Relaxed structures from a DFT study of interstitial O in SiC (P63mc); 4H polytype

They can include metastable forms, forms that only their symmetry keeps from distorting, and reference structures, such as a clean host or a free molecule. Many lattices were held, and may come from another functional. Learned potentials proposed many of the starting structures, and made any amorphous part.

A supercell with the defect (48 C, 1 O and 48 Si atoms, charge -2), relaxed in r2SCAN:
97
Lattice="9.2337 5.3311 0 -9.2337 5.3311 0 0 5.3311 10.0772" pbc="T T T"
Si 1.622 2.619 0.04
Si -6.156 5.429 0.04
Si -4.701 7.95 0.041
O -6.157 7.112 0.663
C -1.555 2.664 1.891
C -3.081 5.332 1.892
C -0.01 5.343 1.891
C 3.078 5.327 1.89
C 6.167 5.343 1.892
C -1.522 7.996 1.891
C 1.531 7.98 1.89
C 4.624 7.98 1.891
C 0.003 10.663 1.891
C 1.433 2.724 1.981
C -6.156 5.212 1.979
C -4.513 8.054 1.981
Si -6.155 7.111 2.431
Si -0.022 1.787 2.542
Si -4.614 4.417 2.538
Si -1.543 4.44 2.512
Si 1.519 4.455 2.538
Si 4.639 4.455 2.538
Si -3.054 7.117 2.542
Si 0 7.107 2.512
Si 3.079 7.103 2.513
Si 6.156 7.107 2.512
Si 1.538 9.747 2.538
Si -1.532 9.772 2.513
C -1.539 4.434 4.409
C 1.541 4.457 4.429
C -6.154 7.116 4.4
C -3.065 7.098 4.437
C 0 7.105 4.411
C 3.079 7.113 4.412
C 6.158 7.105 4.411
C -4.616 9.788 4.429
C -1.537 9.765 4.41
C 1.527 9.769 4.429
C 4.631 9.769 4.43
C -0.01 12.428 4.437
Si -0.006 5.328 5.032
Si 3.079 5.338 5.047
Si -7.685 7.996 5.029
Si -4.625 7.996 5.03
Si -1.534 7.992 5.047
Si 1.537 7.998 5.042
Si 4.62 7.997 5.042
Si 7.692 7.992 5.047
Si -3.071 10.659 5.033
Si 3.079 10.683 5.016
Si -3.073 5.325 5.051
Si -0.003 10.656 5.051
C -0.02 5.323 6.901
C -4.615 8.004 6.926
C -1.532 7.995 6.932
C 1.538 7.994 6.918
C 4.616 7.994 6.918
C -6.156 10.666 6.922
C -3.06 10.654 6.902
C 0.002 10.659 6.935
C 3.078 10.681 6.895
C 6.153 10.658 6.935
C -1.547 13.326 6.932
C 1.536 13.335 6.925
Si 1.517 6.209 7.541
Si 3.077 8.911 7.536
Si -4.598 11.539 7.543
Si -1.543 6.216 7.563
Si -6.157 8.896 7.575
Si -3.074 8.886 7.558
Si 0.009 8.881 7.581
Si 6.144 8.881 7.582
Si -1.537 11.547 7.563
Si 1.542 11.559 7.555
Si 4.612 11.559 7.555
Si -0.007 14.217 7.558
C 1.447 6.169 9.375
C 3.077 8.992 9.372
C -4.526 11.5 9.376
C -1.556 6.215 9.455
C -6.157 8.904 9.46
C -3.064 8.876 9.454
C 0.014 8.879 9.463
C 6.139 8.879 9.464
C -1.524 11.546 9.456
C 1.536 11.571 9.451
C 4.62 11.573 9.451
C -0.017 14.205 9.453
Si -4.621 8.015 10.071
Si -1.522 7.991 10.074
Si -3.06 10.652 10.062
Si 0.014 10.652 10.073
Si 3.078 10.685 10.058
Si 6.143 10.652 10.073
Si 9.215 10.652 10.062
Si -1.556 13.323 10.074
Si 1.543 13.345 10.071

A supercell with the defect (48 C, 1 O and 48 Si atoms, charge -2), relaxed in HSE06:
97
Lattice="9.2337 5.3311 0 -9.2337 5.3311 0 0 5.3311 10.0772" pbc="T T T"
Si 1.622 2.618 0.041
Si -6.156 5.43 0.04
Si -4.701 7.949 0.041
O -6.157 7.112 0.662
C -1.555 2.664 1.891
C -3.08 5.331 1.892
C -0.01 5.343 1.892
C 3.078 5.327 1.89
C 6.166 5.343 1.892
C -1.522 7.996 1.892
C 1.531 7.98 1.89
C 4.624 7.98 1.891
C 0.003 10.662 1.891
C 1.435 2.723 1.981
C -6.156 5.214 1.978
C -4.514 8.054 1.98
Si -6.155 7.111 2.429
Si -0.022 1.786 2.542
Si -4.613 4.417 2.538
Si -1.543 4.44 2.513
Si 1.519 4.456 2.538
Si 4.638 4.456 2.538
Si -3.054 7.116 2.542
Si 0 7.107 2.512
Si 3.079 7.104 2.513
Si 6.156 7.107 2.513
Si 1.537 9.748 2.537
Si -1.533 9.772 2.513
C -1.539 4.433 4.41
C 1.541 4.457 4.429
C -6.154 7.116 4.399
C -3.065 7.098 4.438
C 0 7.105 4.411
C 3.079 7.113 4.411
C 6.158 7.105 4.411
C -4.616 9.788 4.429
C -1.537 9.765 4.41
C 1.527 9.769 4.429
C 4.631 9.769 4.429
C -0.01 12.428 4.437
Si -0.006 5.328 5.032
Si 3.079 5.338 5.046
Si -7.685 7.995 5.028
Si -4.625 7.996 5.029
Si -1.534 7.992 5.047
Si 1.537 7.997 5.041
Si 4.62 7.997 5.042
Si 7.692 7.992 5.047
Si -3.071 10.659 5.032
Si 3.079 10.683 5.014
Si -3.073 5.325 5.051
Si -0.003 10.656 5.051
C -0.02 5.323 6.902
C -4.616 8.005 6.926
C -1.532 7.995 6.933
C 1.538 7.994 6.918
C 4.616 7.994 6.918
C -6.156 10.666 6.921
C -3.06 10.655 6.902
C 0.002 10.659 6.936
C 3.078 10.681 6.895
C 6.153 10.658 6.936
C -1.547 13.326 6.933
C 1.536 13.335 6.925
Si 1.517 6.209 7.541
Si 3.077 8.91 7.536
Si -4.598 11.54 7.542
Si -1.543 6.216 7.563
Si -6.157 8.896 7.574
Si -3.074 8.886 7.558
Si 0.009 8.881 7.581
Si 6.144 8.881 7.582
Si -1.537 11.547 7.564
Si 1.542 11.559 7.555
Si 4.612 11.559 7.555
Si -0.007 14.217 7.558
C 1.448 6.169 9.376
C 3.077 8.99 9.373
C -4.527 11.501 9.378
C -1.557 6.215 9.456
C -6.157 8.906 9.46
C -3.063 8.876 9.454
C 0.016 8.878 9.464
C 6.138 8.878 9.464
C -1.523 11.546 9.456
C 1.536 11.572 9.451
C 4.62 11.573 9.451
C -0.018 14.205 9.453
Si -4.621 8.016 10.071
Si -1.521 7.991 10.074
Si -3.059 10.652 10.062
Si 0.014 10.651 10.073
Si 3.078 10.686 10.059
Si 6.142 10.652 10.073
Si 9.214 10.652 10.062
Si -1.557 13.323 10.074
Si 1.543 13.346 10.07

A supercell with the defect (48 C, 1 O and 48 Si atoms, charge -2), relaxed in PBEsol:
97
Lattice="9.2337 5.3311 0 -9.2337 5.3311 0 0 5.3311 10.0772" pbc="T T T"
Si 1.615 2.623 0.038
Si -6.156 5.422 0.038
Si -4.695 7.953 0.039
O -6.158 7.112 0.665
C -1.555 2.664 1.89
C -3.08 5.331 1.892
C -0.01 5.343 1.891
C 3.079 5.327 1.89
C 6.167 5.343 1.891
C -1.523 7.995 1.891
C 1.531 7.979 1.889
C 4.625 7.98 1.89
C 0.003 10.662 1.891
C 1.433 2.724 1.982
C -6.155 5.213 1.98
C -4.513 8.053 1.982
Si -6.155 7.111 2.441
Si -0.024 1.784 2.543
Si -4.611 4.416 2.539
Si -1.542 4.439 2.512
Si 1.52 4.457 2.539
Si 4.638 4.458 2.539
Si -3.052 7.115 2.544
Si 0 7.107 2.512
Si 3.079 7.104 2.513
Si 6.156 7.107 2.512
Si 1.535 9.747 2.538
Si -1.533 9.771 2.513
C -1.539 4.433 4.408
C 1.542 4.457 4.429
C -6.154 7.117 4.399
C -3.065 7.097 4.439
C 0 7.105 4.409
C 3.079 7.114 4.41
C 6.158 7.105 4.41
C -4.617 9.789 4.43
C -1.536 9.764 4.409
C 1.527 9.769 4.429
C 4.632 9.769 4.43
C -0.01 12.428 4.438
Si -0.007 5.328 5.03
Si 3.079 5.34 5.047
Si -7.686 7.996 5.028
Si -4.624 7.997 5.029
Si -1.534 7.992 5.047
Si 1.537 7.997 5.041
Si 4.621 7.997 5.041
Si 7.691 7.992 5.047
Si -3.07 10.659 5.031
Si 3.079 10.682 5.013
Si -3.072 5.324 5.052
Si -0.004 10.655 5.052
C -0.021 5.323 6.9
C -4.616 8.005 6.925
C -1.532 7.995 6.933
C 1.538 7.994 6.918
C 4.616 7.993 6.918
C -6.157 10.666 6.922
C -3.059 10.654 6.901
C 0.001 10.658 6.936
C 3.078 10.681 6.893
C 6.153 10.658 6.937
C -1.548 13.326 6.933
C 1.536 13.335 6.925
Si 1.517 6.209 7.539
Si 3.077 8.911 7.534
Si -4.598 11.54 7.541
Si -1.543 6.217 7.563
Si -6.158 8.896 7.574
Si -3.074 8.887 7.559
Si 0.009 8.881 7.581
Si 6.144 8.881 7.582
Si -1.538 11.548 7.564
Si 1.542 11.559 7.555
Si 4.611 11.559 7.555
Si -0.007 14.217 7.558
C 1.448 6.169 9.376
C 3.077 8.991 9.372
C -4.526 11.501 9.378
C -1.556 6.215 9.456
C -6.157 8.906 9.46
C -3.063 8.875 9.454
C 0.016 8.878 9.464
C 6.137 8.878 9.465
C -1.523 11.546 9.456
C 1.536 11.572 9.45
C 4.62 11.574 9.451
C -0.018 14.205 9.453
Si -4.62 8.016 10.071
Si -1.521 7.991 10.074
Si -3.058 10.652 10.064
Si 0.015 10.652 10.073
Si 3.078 10.687 10.06
Si 6.142 10.652 10.073
Si 9.214 10.651 10.063
Si -1.557 13.322 10.074
Si 1.542 13.346 10.07

A supercell with the defect (48 C, 1 O and 48 Si atoms, charge -2), relaxed in RPBE:
97
Lattice="9.2337 5.3311 0 -9.2337 5.3311 0 0 5.3311 10.0772" pbc="T T T"
Si 1.613 2.624 0.037
Si -6.156 5.419 0.037
Si -4.692 7.955 0.038
O -6.158 7.112 0.665
C -1.555 2.664 1.89
C -3.08 5.331 1.892
C -0.01 5.343 1.891
C 3.078 5.327 1.89
C 6.167 5.344 1.891
C -1.522 7.996 1.891
C 1.531 7.979 1.889
C 4.625 7.98 1.89
C 0.003 10.662 1.891
C 1.432 2.724 1.984
C -6.155 5.211 1.981
C -4.512 8.054 1.983
Si -6.155 7.111 2.443
Si -0.024 1.785 2.543
Si -4.611 4.416 2.539
Si -1.542 4.439 2.512
Si 1.519 4.457 2.539
Si 4.638 4.458 2.539
Si -3.052 7.115 2.544
Si 0 7.107 2.512
Si 3.079 7.104 2.513
Si 6.156 7.107 2.512
Si 1.535 9.746 2.539
Si -1.533 9.771 2.513
C -1.539 4.433 4.408
C 1.541 4.458 4.43
C -6.154 7.117 4.399
C -3.065 7.097 4.439
C 0 7.105 4.409
C 3.079 7.114 4.41
C 6.158 7.105 4.41
C -4.617 9.789 4.43
C -1.536 9.764 4.409
C 1.527 9.769 4.429
C 4.632 9.769 4.43
C -0.01 12.428 4.438
Si -0.007 5.328 5.03
Si 3.079 5.34 5.047
Si -7.686 7.996 5.028
Si -4.624 7.997 5.029
Si -1.534 7.992 5.047
Si 1.536 7.997 5.041
Si 4.62 7.997 5.041
Si 7.691 7.992 5.047
Si -3.07 10.659 5.031
Si 3.079 10.682 5.013
Si -3.072 5.324 5.052
Si -0.004 10.655 5.052
C -0.021 5.323 6.9
C -4.615 8.005 6.925
C -1.532 7.995 6.933
C 1.539 7.994 6.918
C 4.616 7.993 6.918
C -6.157 10.666 6.922
C -3.059 10.654 6.901
C 0.001 10.658 6.936
C 3.078 10.682 6.893
C 6.153 10.658 6.937
C -1.548 13.326 6.933
C 1.536 13.335 6.925
Si 1.517 6.208 7.539
Si 3.077 8.911 7.534
Si -4.597 11.539 7.541
Si -1.543 6.216 7.563
Si -6.158 8.896 7.574
Si -3.074 8.887 7.559
Si 0.009 8.881 7.581
Si 6.144 8.881 7.582
Si -1.538 11.547 7.564
Si 1.542 11.559 7.555
Si 4.611 11.559 7.555
Si -0.007 14.217 7.558
C 1.446 6.168 9.374
C 3.077 8.992 9.371
C -4.525 11.5 9.377
C -1.557 6.215 9.456
C -6.157 8.905 9.46
C -3.063 8.875 9.454
C 0.015 8.878 9.463
C 6.138 8.878 9.464
C -1.523 11.546 9.456
C 1.535 11.572 9.45
C 4.62 11.574 9.451
C -0.018 14.205 9.453
Si -4.62 8.016 10.071
Si -1.522 7.991 10.074
Si -3.058 10.651 10.063
Si 0.015 10.652 10.073
Si 3.078 10.687 10.059
Si 6.142 10.653 10.073
Si 9.213 10.651 10.063
Si -1.557 13.322 10.074
Si 1.542 13.345 10.07
